Relaxed structures from a DFT study of Sc in place of Hf at the 180° domain wall on (010) in polar orthorhombic (Pca21) HfO2

They can include metastable forms and reference structures, such as a clean host or a free molecule. Learned potentials proposed many of the starting structures, and made any amorphous part.

The defect with the wall at one place (Hf71O144Sc, charge -1), relaxed in r2SCAN+rVV10:
216
Lattice="5.0433 5.2312 0 -5.0433 5.2312 0 -0.0006 0.0002 45.3435" pbc="T T T"
O -1.318 1.557 0.009
O 1.217 3.766 0.017
O -1.307 4.089 0.002
O 3.736 4.089 0.002
O -3.837 6.298 0.001
O 1.206 6.298 0.002
O -1.318 6.788 0.009
O 1.217 8.997 0.017
Hf 0.031 2.522 1.22
Hf -2.497 5.32 1.218
Hf 2.546 5.32 1.218
Hf 0.031 7.753 1.22
O 1.752 1.882 2.243
O -0.767 5.948 2.24
O 4.276 5.948 2.24
O 1.752 7.113 2.243
O -0.838 3.367 2.832
O -3.358 4.463 2.832
O 1.685 4.463 2.832
O -0.838 8.598 2.832
Hf -2.564 2.757 3.891
Hf 2.479 2.757 3.891
Hf -0.043 5.073 3.888
Hf -0.043 10.304 3.888
O -1.283 1.408 4.873
O -3.804 6.418 4.873
O 1.239 6.418 4.873
O -1.283 6.639 4.873
O 1.233 3.813 5.245
O -1.288 4.013 5.244
O 3.755 4.013 5.244
O 1.233 9.044 5.245
Hf -0.022 2.439 6.24
Hf -2.545 5.383 6.241
Hf 2.499 5.383 6.241
Hf -0.022 7.67 6.24
O 1.802 1.912 7.216
O -0.719 5.908 7.215
O 4.324 5.908 7.215
O 1.802 7.143 7.216
O -0.73 3.298 7.924
O -3.251 4.519 7.924
O 1.792 4.519 7.924
O -0.73 8.529 7.924
Hf -2.55 2.766 8.926
Hf 2.493 2.766 8.926
Hf -0.029 5.048 8.925
Hf -0.029 10.279 8.925
O -1.279 1.379 9.877
O -3.8 6.433 9.877
O 1.243 6.433 9.877
O -1.279 6.61 9.878
O 1.231 3.82 10.278
O -1.29 3.99 10.278
O 3.754 3.99 10.278
O 1.231 9.052 10.278
Hf -0.022 2.426 11.263
Hf -2.545 5.382 11.264
Hf 2.499 5.382 11.264
Hf -0.022 7.657 11.263
O 1.812 1.91 12.226
O -0.709 5.895 12.226
O 4.335 5.895 12.225
O 1.812 7.141 12.226
O -0.72 3.287 12.945
O -3.24 4.516 12.945
O 1.803 4.516 12.945
O -0.719 8.518 12.945
Hf -0.025 5.04 13.95
Hf -2.547 2.76 13.952
Hf 2.498 2.76 13.951
Hf -0.025 10.272 13.951
O -1.273 1.372 14.891
O -3.793 6.427 14.892
O 1.25 6.426 14.891
O -1.272 6.602 14.893
O 1.23 3.813 15.293
O -1.29 3.983 15.294
O 3.752 3.983 15.293
O 1.231 9.045 15.295
Hf -0.021 2.421 16.289
Hf -2.54 5.375 16.291
Hf 2.5 5.374 16.289
Hf -0.021 7.649 16.29
O 1.807 1.901 17.246
O -0.709 5.889 17.247
O 4.332 5.891 17.24
O 1.81 7.133 17.244
O -0.725 3.286 17.958
O -3.243 4.507 17.959
O 1.797 4.506 17.956
O -0.725 8.517 17.954
Hf -2.543 2.747 18.975
Hf 2.497 2.749 18.976
Hf -0.019 5.035 18.983
Hf -0.023 10.271 18.969
O -1.266 1.374 19.91
O -3.794 6.411 19.925
O 1.26 6.409 19.926
O -1.269 6.604 19.918
O 1.23 3.786 20.303
O -1.291 3.983 20.316
O 3.751 3.994 20.294
O 1.227 9.021 20.3
Hf -0.031 2.413 21.335
Hf -2.558 5.351 21.317
Hf 2.508 5.362 21.326
Hf -0.036 7.665 21.319
O 1.726 1.833 22.337
O -0.798 5.923 22.311
O 4.223 5.954 22.324
O 1.701 7.062 22.35
O -3.227 4.449 22.936
O 1.748 4.478 22.938
O -0.785 8.505 22.931
O -0.724 3.283 22.988
Sc 0.083 10.322 23.935
Hf -2.489 2.697 23.985
Hf 2.539 2.713 23.985
Hf 0.037 5.132 23.965
O 1.227 3.733 25.196
O -1.296 4.176 25.188
O 3.746 4.163 25.169
O -3.853 6.44 25.206
O 1.189 6.4 25.154
O -1.321 6.695 25.196
O 1.258 8.929 25.216
O -1.386 1.509 25.318
Hf -0.113 2.734 26.386
Hf -2.66 5.179 26.359
Hf 2.44 5.182 26.357
Hf -0.13 7.98 26.365
O 3.197 3.377 27.427
O -4.382 4.556 27.423
O 0.687 4.558 27.42
O -1.829 3.392 27.454
O -1.817 6.017 28.024
O 0.71 7.149 28.025
O 0.705 1.913 28.052
O 3.223 6.001 28.057
Hf -0.066 5.415 29.029
Hf -2.583 7.731 29.049
Hf 2.46 7.728 29.044
Hf -0.065 0.186 29.054
O 1.198 3.853 30.067
O -1.32 4.066 30.076
O 3.72 4.06 30.071
O 1.198 9.084 30.067
O 1.173 1.24 30.448
O 1.167 6.468 30.438
O -1.352 6.676 30.44
O -1.349 1.443 30.451
Hf -0.071 2.812 31.397
Hf -2.593 5.102 31.397
Hf 2.446 5.104 31.395
Hf -0.072 8.037 31.395
O -1.889 3.345 32.416
O 3.153 3.344 32.413
O 0.634 4.563 32.416
O 0.633 9.793 32.413
O 0.621 1.956 33.124
O 3.143 5.948 33.124
O -1.897 5.951 33.122
O 0.623 7.187 33.122
Hf -0.073 0.196 34.081
Hf -0.072 5.428 34.083
Hf -2.593 7.707 34.08
Hf 2.45 7.706 34.081
O 1.197 3.863 35.079
O -1.323 4.037 35.079
O 3.72 4.037 35.078
O 1.197 9.094 35.078
O 1.18 1.243 35.476
O -1.342 1.425 35.477
O 1.18 6.475 35.477
O -1.342 6.657 35.476
Hf -0.067 2.806 36.422
Hf -2.589 5.091 36.421
Hf 2.455 5.09 36.421
Hf -0.067 8.038 36.422
O -1.885 3.338 37.433
O 3.158 3.339 37.433
O 0.638 4.556 37.433
O 0.637 9.787 37.433
O 0.621 1.948 38.139
O -1.9 5.943 38.139
O 3.144 5.943 38.139
O 0.621 7.18 38.139
Hf -0.077 0.186 39.107
Hf -0.077 5.417 39.106
Hf -2.598 7.704 39.105
Hf 2.445 7.704 39.105
O 1.193 3.843 40.112
O -1.328 4.043 40.112
O 3.715 4.043 40.112
O 1.193 9.074 40.112
O -1.342 1.439 40.483
O -3.863 6.446 40.483
O 1.18 6.446 40.483
O -1.342 6.67 40.483
Hf -0.056 2.783 41.459
Hf -2.579 5.099 41.456
Hf 2.465 5.099 41.456
Hf -0.056 8.014 41.459
O -1.778 3.397 42.528
O 3.265 3.397 42.528
O -4.299 4.484 42.527
O 0.745 4.484 42.527
O 0.662 1.907 43.114
O -1.857 5.975 43.111
O 3.186 5.975 43.111
O 0.662 7.138 43.114
Hf 2.391 2.535 44.128
Hf -0.138 5.334 44.125
Hf 4.905 5.334 44.125
Hf 2.391 7.767 44.128

The defect with the wall at one place (Hf71O144Sc, charge -1), relaxed in r2SCAN+rVV10:
216
Lattice="5.0433 5.2312 0 -5.0433 5.2312 0 -0.0006 0.0002 45.3435" pbc="T T T"
O -1.314 1.555 0.005
O 1.223 3.763 0.011
O -1.299 4.088 0.01
O 3.744 4.088 0.009
O -3.835 6.296 0.004
O 1.208 6.296 0.004
O -1.314 6.786 0.005
O 1.223 8.994 0.012
Hf 0.03 2.526 1.218
Hf -2.493 5.323 1.217
Hf 2.551 5.323 1.218
Hf 0.03 7.757 1.218
O 1.754 1.89 2.242
O -0.767 5.957 2.241
O 4.276 5.957 2.241
O 1.754 7.121 2.242
O -0.836 3.374 2.833
O -3.358 4.473 2.833
O 1.686 4.473 2.833
O -0.836 8.605 2.833
Hf -2.566 2.765 3.889
Hf 2.477 2.765 3.889
Hf -0.045 5.081 3.889
Hf -0.045 10.312 3.889
O -1.286 1.417 4.874
O -3.808 6.428 4.875
O 1.235 6.428 4.875
O -1.286 6.648 4.875
O 1.23 3.822 5.246
O -1.291 4.023 5.245
O 3.752 4.023 5.245
O 1.23 9.053 5.245
Hf -0.028 2.451 6.241
Hf -2.549 5.394 6.241
Hf 2.494 5.394 6.241
Hf -0.027 7.682 6.241
O 1.795 1.923 7.218
O -0.726 5.921 7.218
O 4.317 5.921 7.218
O 1.795 7.155 7.218
O -0.738 3.311 7.926
O -3.26 4.533 7.926
O 1.784 4.533 7.926
O -0.738 8.542 7.926
Hf -2.56 2.781 8.927
Hf 2.484 2.781 8.927
Hf -0.038 5.062 8.927
Hf -0.038 10.294 8.927
O -1.29 1.394 9.881
O -3.812 6.449 9.88
O 1.232 6.449 9.881
O -1.29 6.625 9.881
O 1.221 3.836 10.281
O -1.3 4.007 10.281
O 3.743 4.007 10.281
O 1.221 9.067 10.281
Hf -0.035 2.443 11.266
Hf -2.557 5.399 11.266
Hf 2.487 5.399 11.266
Hf -0.035 7.675 11.266
O 1.799 1.928 12.229
O -0.723 5.914 12.229
O 4.321 5.913 12.229
O 1.799 7.159 12.229
O -0.734 3.305 12.949
O -3.256 4.536 12.949
O 1.787 4.536 12.949
O -0.734 8.536 12.949
Hf -2.564 2.781 13.954
Hf 2.48 2.781 13.954
Hf -0.042 5.06 13.953
Hf -0.042 10.292 13.955
O -1.292 1.392 14.894
O -3.813 6.45 14.895
O 1.23 6.449 14.894
O -1.292 6.622 14.896
O 1.213 3.837 15.298
O -1.309 4.004 15.299
O 3.734 4.003 15.298
O 1.213 9.068 15.3
Hf -0.041 2.443 16.292
Hf -2.56 5.399 16.293
Hf 2.481 5.398 16.291
Hf -0.04 7.671 16.292
O 1.795 1.929 17.244
O -0.724 5.91 17.247
O 4.319 5.909 17.238
O 1.797 7.161 17.242
O -0.743 3.307 17.967
O -3.264 4.535 17.967
O 1.778 4.535 17.965
O -0.743 8.536 17.964
Hf -2.575 2.78 18.979
Hf 2.467 2.781 18.981
Hf -0.048 5.057 18.988
Hf -0.053 10.291 18.974
O -1.301 1.387 19.893
O -3.826 6.451 19.909
O 1.225 6.452 19.913
O -1.301 6.62 19.91
O 1.203 3.836 20.318
O -1.32 3.993 20.326
O 3.722 4.001 20.309
O 1.199 9.071 20.319
Hf -0.051 2.421 21.318
Hf -2.576 5.395 21.313
Hf 2.49 5.405 21.32
Hf -0.057 7.681 21.316
O 4.29 5.924 22.25
O 1.79 1.929 22.261
O -0.733 5.904 22.253
O 1.771 7.157 22.272
O -0.725 3.294 23.007
O -3.214 4.531 22.99
O 1.767 4.542 22.993
O -0.766 8.52 22.979
Hf -2.576 2.792 23.981
Hf 2.479 2.795 23.98
Hf -0.056 5.064 23.971
Sc -0.029 10.285 23.961
O -1.313 6.617 24.946
O -1.342 1.425 24.997
O -3.834 6.478 24.966
O 1.196 6.455 24.953
O 1.205 3.843 25.339
O -1.304 4.037 25.34
O 3.722 3.995 25.366
O 1.231 9.048 25.359
Hf -0.061 2.454 26.281
Hf -2.604 5.394 26.279
Hf 2.477 5.391 26.278
Hf -0.067 7.706 26.287
O 1.637 1.833 27.408
O -0.889 6.02 27.391
O 4.165 6.015 27.409
O 1.634 7.061 27.405
O -0.748 3.355 27.96
O -3.269 4.502 27.966
O 1.781 4.498 27.96
O -0.737 8.578 27.98
Hf -2.46 2.713 28.943
Hf 2.585 2.712 28.949
Hf 0.067 5.144 28.932
Hf 0.064 10.375 28.955
O -1.347 1.487 30.237
O 1.27 3.68 30.203
O -1.248 4.182 30.2
O 3.79 4.18 30.209
O -3.868 6.373 30.242
O 1.172 6.371 30.234
O -1.349 6.718 30.242
O 1.272 8.91 30.207
Hf -0.096 2.712 31.388
Hf -2.612 5.147 31.388
Hf 2.422 5.15 31.389
Hf -0.096 7.942 31.39
O -1.818 3.351 32.444
O 3.224 3.351 32.447
O -4.339 4.508 32.446
O 0.701 4.508 32.445
O 0.734 1.877 33.047
O -1.785 5.983 33.047
O 3.257 5.984 33.045
O 0.737 7.106 33.045
Hf -0.04 0.155 34.061
Hf -0.04 5.386 34.063
Hf -2.563 7.703 34.063
Hf 2.482 7.704 34.062
O 1.217 3.821 35.084
O -1.305 4.037 35.083
O 3.739 4.038 35.084
O 1.217 9.052 35.084
O -1.327 1.419 35.452
O -3.849 6.439 35.453
O 1.195 6.44 35.452
O -1.327 6.65 35.453
Hf -0.052 2.78 36.417
Hf -2.574 5.077 36.417
Hf 2.47 5.077 36.417
Hf -0.052 8.012 36.417
O -1.86 3.325 37.434
O 3.183 3.325 37.434
O 0.661 4.533 37.434
O 0.662 9.764 37.434
O 0.647 1.925 38.129
O -1.874 5.932 38.128
O 3.17 5.933 38.128
O 0.648 7.156 38.128
Hf -0.061 0.167 39.1
Hf -0.061 5.398 39.1
Hf -2.582 7.69 39.1
Hf 2.461 7.69 39.1
O 1.207 3.825 40.112
O -1.315 4.031 40.112
O 3.729 4.031 40.112
O 1.207 9.056 40.112
O -1.33 1.427 40.478
O -3.851 6.429 40.478
O 1.192 6.429 40.478
O -1.33 6.658 40.478
Hf -0.045 2.769 41.455
Hf -2.566 5.087 41.454
Hf 2.477 5.087 41.454
Hf -0.045 8 41.455
O -1.762 3.387 42.53
O -4.284 4.468 42.53
O 0.76 4.468 42.53
O -1.762 8.619 42.53
O 0.674 1.89 43.109
O -1.847 5.965 43.109
O 3.196 5.965 43.109
O 0.674 7.121 43.109
Hf 2.394 2.529 44.124
Hf -0.129 5.324 44.123
Hf 4.914 5.325 44.123
Hf 2.394 7.76 44.123
